Relaxed structures: Ni3Sn4 with Pd on 2 of 9 Ni sites and Sb on 2 of 12 Sn sites

The cell and atoms relaxed within their starting symmetry. The learned potential PET-MAD chose the sites of any additives.

The crystal (Ni7Pd2Sb2Sn10), relaxed in r2SCAN:
21
Lattice="6.6847 -0.0057 0.016 1.6371 7.1183 0.0054 2.537 1.8161 8.1654" pbc="T T T"
Ni 0.832 2.542 0.839
Sn 5.379 4.084 0.789
Sn 2.373 0.378 1.069
Sn 1.751 5.038 1.573
Sn 5.449 1.21 1.895
Ni 3.287 2.801 1.861
Pd 4.171 5.353 2.761
Sn 7.889 2.296 3.458
Ni 5.036 7.891 3.609
Sb 6.643 5.773 3.826
Sn 4.248 3.158 4.339
Ni 7.475 8.126 4.601
Sn 2.976 6.641 4.722
Pd 6.687 3.576 5.443
Ni 7.561 6.106 6.325
Sn 5.393 7.723 6.297
Sb 9.147 3.91 6.593
Sn 8.463 8.546 7.128
Ni 10.001 6.383 7.333
Sn 5.477 4.849 7.421
Ni 9.21 1.833 8.171
